Relaxed point defects in Sr3MgAl8 (P4/mmm)

Each is one defect in a periodic cell, named by the atoms that it adds and removes. Nearby atoms may have rearranged, and its site needn't be the most stable one. Unless it was free, the lattice is the bulk crystal's, which may come from another functional.

One interstitial H atom (Al16HMg2Sr6), relaxed in r2SCAN with the lattice free:
25
Lattice="4.415 -4.4129 0 0.0001 -4.4128 14.8865 0 0 -29.773" pbc="T T T"
Al 2.203 -2.204 -28.485
Al 4.396 -4.414 -25.398
Al 4.396 -4.414 -19.307
Al 4.411 -6.62 -17.725
Al 2.203 -4.414 -17.724
Al 2.203 -2.204 -16.22
Sr 4.411 -4.414 -14.909
Al 2.203 -2.211 -13.599
Al 4.411 -6.62 -12.094
Al 2.203 -4.414 -12.09
Sr 2.203 -6.585 -9.446
Sr 2.203 -2.242 -9.446
Mg 0.015 -4.412 -7.466
H 2.203 -4.409 -7.466
Mg 4.392 -4.413 -7.466
Sr 2.203 -6.585 -5.486
Sr 2.203 -2.242 -5.486
Al 4.411 -6.62 -2.838
Al 2.203 -4.414 -2.842
Al 2.203 -2.211 -1.333
Sr 4.411 -4.414 -0.023
Al 4.411 -6.62 2.793
Al 2.203 -4.414 2.792
Al 0.01 -4.413 4.375
Al 0.01 -4.413 10.466
